Relaxed surfaces of BeTa2 (I4/mcm)

Miller indices refer to the conventional cell with roughly a = 6.0 Å, c = 4.9 Å. A slab's termination, or an adsorbate's site, needn't be the most stable one. Unless it was free, the lattice is the bulk crystal's, which may come from another functional.

A (211) slab (10 Be and 20 Ta atoms), relaxed in r2SCAN:
30
Lattice="4.9056 0 0 1.2407 7.6535 0 0 0 25.505" pbc="T T F"
Be 1.761 6.869 7.499
Ta 4.344 3.287 7.849
Ta 1.869 1.398 8.039
Ta 4.169 6.381 8.171
Ta 1.82 4.421 8.468
Be 4.309 0.862 8.575
Be 3.066 2.676 9.866
Ta 1.884 6.758 10.004
Ta 4.328 4.832 10.347
Ta 0.634 2.207 10.395
Ta 3.01 0.295 10.737
Be 1.878 4.383 10.99
Be 5.515 6.208 12.175
Ta 3.117 2.659 12.403
Ta 0.64 0.708 12.711
Ta 3.063 5.751 12.794
Ta 5.491 3.8 13.102
Be 3.094 0.251 13.33
Be 1.825 2.076 14.515
Ta 5.599 6.164 14.768
Ta 3.069 4.252 15.11
Ta 4.28 1.627 15.158
Ta 3.06 7.354 15.501
Be 0.637 3.783 15.639
Be 4.299 5.597 16.93
Ta 1.883 2.038 17.037
Ta 4.439 0.078 17.334
Ta 1.834 5.061 17.466
Ta 4.264 3.172 17.656
Be 3.182 7.244 18.006

A (213) slab (16 Be and 32 Ta atoms), relaxed in r2SCAN:
48
Lattice="4.9056 0 0 1.2216 12.9286 0 0 0 25.3633" pbc="T T F"
Be 1.738 0.371 7.616
Ta 4.258 1.259 7.757
Ta 1.5 11.312 7.908
Ta 2.998 6.922 8.114
Ta 4.302 3.897 8.15
Be 1.79 4.72 8.216
Be 1.732 8.935 8.85
Ta 4.203 9.627 9.014
Ta 1.868 2.397 9.103
Ta 5.445 6.694 9.202
Ta 4.327 12.351 9.473
Be 0.63 0.181 9.599
Be 0.656 4.353 10.26
Ta 3.128 5.079 10.308
Ta 4.266 2.149 10.559
Ta 1.856 10.774 10.572
Ta 3.038 7.85 10.797
Be 5.491 8.576 10.928
Be 5.541 12.757 11.637
Ta 1.874 0.591 11.772
Ta 4.237 10.563 11.949
Ta 0.662 6.241 12.034
Ta 1.885 3.266 12.205
Be 4.327 4.017 12.331
Be 4.263 8.216 13.032
Ta 1.799 8.966 13.158
Ta 3.022 5.992 13.33
Ta 4.352 1.67 13.414
Ta 1.81 11.642 13.592
Be 4.271 12.404 13.726
Be 3.099 3.657 14.435
Ta 0.646 4.383 14.566
Ta 1.828 1.458 14.791
Ta 4.323 10.084 14.804
Ta 5.461 7.153 15.055
Be 3.028 7.88 15.103
Be 3.054 12.051 15.764
Ta 5.484 12.809 15.89
Ta 3.144 5.538 16.161
Ta 4.386 2.605 16.349
Ta 1.816 9.836 16.26
Be 1.952 3.297 16.513
Be 1.894 7.512 17.147
Ta 0.686 5.31 17.249
Ta 4.288 8.335 17.213
Ta 2.184 0.92 17.455
Ta 4.332 10.973 17.606
Be 1.946 11.861 17.747

A (110) slab (8 Be and 16 Ta atoms), relaxed in r2SCAN with the first 12 atoms held:
24
Lattice="4.9056 0 0 2.4623 4.2428 0 0 0 30.5433" pbc="T T F"
Ta 0.662 0.381 11.701
Ta 3.022 1.74 11.701
Ta 5.526 3.182 13.062
Be 4.295 1.061 13.827
Be 3.073 3.182 13.827
Ta 1.842 1.061 14.591
Ta 4.346 2.503 15.952
Ta 6.706 3.861 15.952
Ta 1.842 1.061 17.313
Be 4.295 1.061 18.078
Be 3.073 3.182 18.078
Ta 5.526 3.182 18.842
Ta 4.338 2.498 7.596
Ta 6.714 3.866 7.596
Ta 1.842 1.061 8.607
Be 4.295 1.061 9.597
Be 3.073 3.182 9.597
Ta 5.526 3.182 10.271
Ta 0.655 0.377 20.229
Ta 3.029 1.744 20.229
Ta 5.526 3.182 21.546
Be 4.295 1.061 22.355
Be 3.073 3.182 22.355
Ta 1.842 1.061 22.813

A (101) slab (8 Be and 16 Ta atoms), relaxed in r2SCAN:
24
Lattice="4.9056 0 0 1.2216 4.751 0 0 0 28.8699" pbc="T T F"
Ta 4.244 4.236 7.603
Be 0.51 0.381 7.831
Ta 1.816 2.634 8.25
Ta 4.244 2.089 9.377
Be 5.526 4.279 9.707
Ta 1.867 0.195 9.972
Ta 1.85 2.667 11.244
Be 4.298 3.346 11.601
Ta 4.341 0.808 11.936
Ta 1.794 0.175 13.152
Be 3.071 2.387 13.486
Ta 5.527 3.061 13.836
Ta 4.304 0.757 15.034
Be 1.854 1.432 15.384
Ta 3.131 3.644 15.718
Ta 5.49 3.011 16.934
Be 0.627 0.472 17.269
Ta 3.075 1.152 17.626
Ta 3.058 3.624 18.898
Be 5.526 4.291 19.163
Ta 0.681 1.73 19.493
Ta 3.108 1.184 20.62
Be 4.415 3.437 21.039
Ta 1.902 4.334 21.267

A (310) slab (12 Be and 24 Ta atoms), relaxed in r2SCAN:
36
Lattice="4.896 0 0 2.448 9.5058 0 0 0 25.0894" pbc="T T F"
Be 1.197 3.708 7.721
Be 3.699 3.708 7.721
Ta 2.448 6.003 7.669
Ta 2.448 9.343 7.668
Ta 2.448 1.419 8.132
Ta 4.896 7.96 8.28
Ta 4.896 5.434 9.247
Ta 4.896 2.2 9.445
Be 1.243 0.026 9.804
Be 3.653 0.026 9.804
Ta 2.448 4.049 9.888
Ta 2.448 7.312 9.926
Ta 2.448 1.662 11.333
Ta 4.896 7.908 11.332
Be 3.655 5.666 11.511
Be 6.137 5.666 11.511
Ta 4.896 3.45 11.878
Ta 4.896 0.297 12.017
Ta 2.448 7.307 13.073
Ta 2.448 4.154 13.212
Be 1.207 1.938 13.578
Be 3.689 1.938 13.578
Ta 4.896 5.943 13.756
Ta 4.896 9.202 13.757
Ta 4.896 0.292 15.163
Ta 4.896 3.556 15.201
Be 3.691 7.578 15.286
Be 6.101 7.578 15.286
Ta 2.448 5.404 15.645
Ta 2.448 2.171 15.843
Ta 4.896 9.15 16.81
Ta 4.896 6.185 16.957
Ta 4.896 1.602 17.42
Be 1.251 3.896 17.369
Be 3.645 3.896 17.369
Ta 2.448 7.767 17.422

A (431) slab (18 Be and 36 Ta atoms), relaxed in r2SCAN:
54
Lattice="4.9056 0 0 1.2598 15.4464 0 0 0 25.1275" pbc="T T F"
Be 2.94 13.598 7.647
Ta 3.014 0.263 7.737
Ta 3.112 6.168 7.922
Be 0.57 0.127 8.194
Ta 5.487 7.5 8.22
Ta 5.41 13.394 8.384
Ta 0.701 4.646 8.582
Be 4.363 2.208 8.761
Ta 5.557 10.348 9.026
Be 3.173 4.147 9.279
Ta 3.04 11.611 9.313
Ta 1.867 1.976 9.525
Ta 3.09 8.589 9.626
Be 1.834 6.386 10.011
Ta 3.109 14.31 10.04
Ta 4.239 0.245 10.414
Be 5.552 8.301 10.528
Ta 4.308 6.086 10.638
Ta 5.548 12.57 10.969
Ta 4.378 2.994 11.19
Be 4.285 10.365 11.155
Ta 1.838 4.327 11.49
Be 3.096 12.356 11.734
Ta 1.856 10.115 11.824
Ta 1.853 1.227 12.142
Be 1.854 14.428 12.272
Ta 1.897 7.08 12.408
Ta 4.268 8.367 12.719
Be 4.312 1.018 12.855
Ta 4.312 14.22 12.986
Ta 4.309 5.332 13.304
Be 3.07 3.09 13.394
Ta 4.328 11.119 13.637
Ta 1.787 12.452 13.938
Be 1.881 5.081 13.973
Ta 0.617 2.877 14.159
Ta 1.858 9.361 14.489
Be 0.614 7.145 14.6
Ta 1.926 15.202 14.713
Ta 3.057 1.136 15.087
Be 4.332 9.061 15.117
Ta 3.075 6.858 15.502
Ta 4.299 13.47 15.603
Ta 3.125 3.836 15.814
Be 2.992 11.299 15.849
Ta 0.608 5.098 16.101
Be 1.802 13.239 16.366
Ta 5.465 10.801 16.545
Ta 0.756 2.052 16.743
Ta 0.678 7.947 16.907
Be 5.595 15.319 16.934
Ta 3.053 9.278 17.206
Ta 3.152 15.183 17.39
Be 3.226 1.849 17.48

A (112) slab (10 Be and 20 Ta atoms), relaxed in r2SCAN:
30
Lattice="4.9056 0 0 0 8.5022 0 0 0 24.7442" pbc="T T F"
Ta 1.742 2.126 7.751
Be 0.521 0.01 8.207
Be 0.521 4.241 8.207
Ta 3.015 5.036 8.269
Ta 3.015 7.718 8.269
Ta 4.211 2.126 8.853
Ta 0.622 6.377 9.469
Ta 1.864 0.715 10.215
Ta 1.864 3.536 10.215
Be 4.306 4.262 10.272
Be 4.306 8.492 10.272
Ta 3.009 6.377 10.93
Ta 4.342 2.126 11.709
Be 3.073 0.005 12.372
Be 3.073 4.246 12.372
Ta 0.62 5.023 12.372
Ta 0.62 7.73 12.372
Ta 1.805 2.126 13.035
Ta 3.137 6.377 13.815
Ta 4.283 0.715 14.529
Ta 4.283 3.536 14.529
Be 1.84 4.262 14.473
Be 1.84 8.492 14.473
Ta 0.619 6.377 15.275
Ta 1.935 2.126 15.891
Be 0.72 0.01 16.538
Be 0.72 4.241 16.538
Ta 3.131 5.036 16.475
Ta 3.131 7.718 16.475
Ta 4.404 2.126 16.994

A (312) slab (14 Be and 28 Ta atoms), relaxed in r2SCAN:
42
Lattice="4.9056 0 0 0.0191 12.0122 0 0 0 25.4107" pbc="T T F"
Be 0.431 11.379 7.551
Ta 0.362 8.795 8.106
Ta 2.871 10.847 8.159
Ta 1.795 1.359 8.515
Ta 4.332 3.272 8.669
Be 1.84 6.836 8.914
Be 4.255 0.773 8.959
Ta 1.823 4.244 9.486
Ta 4.339 6.207 9.476
Ta 3.133 8.825 9.895
Ta 0.645 10.783 9.954
Be 0.654 8.26 10.444
Be 3.045 2.257 10.532
Ta 3.024 11.765 10.944
Ta 0.603 1.719 10.995
Ta 4.293 4.29 11.412
Ta 1.901 6.235 11.415
Be 1.842 3.728 11.984
Be 4.313 9.77 11.955
Ta 4.282 7.247 12.378
Ta 1.874 9.217 12.469
Ta 0.626 11.787 12.942
Ta 3.105 1.745 13.033
Be 0.64 5.263 13.427
Be 3.093 11.234 13.456
Ta 0.58 2.757 13.996
Ta 3.094 4.702 13.999
Ta 1.879 7.273 14.416
Ta 4.382 9.239 14.466
Be 4.342 6.734 14.879
Be 1.827 0.731 14.967
Ta 4.254 0.167 15.516
Ta 1.855 10.221 15.457
Ta 3.048 2.784 15.935
Ta 0.658 4.748 15.925
Be 0.642 2.155 16.497
Be 3.132 8.219 16.452
Ta 3.055 5.72 16.742
Ta 0.687 7.633 16.895
Ta 2.12 0.197 17.305
Ta 4.535 10.157 17.252
Be 2.069 9.625 17.859
